Relaxed crystal structures

KCrF3 (Fmmm), relaxed in r2SCAN+U:
{"group": "Fmmm", "cell": {"a": 7.943, "b": 7.986, "c": 9.139}, "sites": [["K", "8h", 0, 0.2457, 0], ["Cr", "8d", 0.25, 0, 0.25], ["F", "8f", 0.25, 0.25, 0.25], ["F", "8g", 0.2678, 0, 0], ["F", "8i", 0, 0, 0.2271]]}
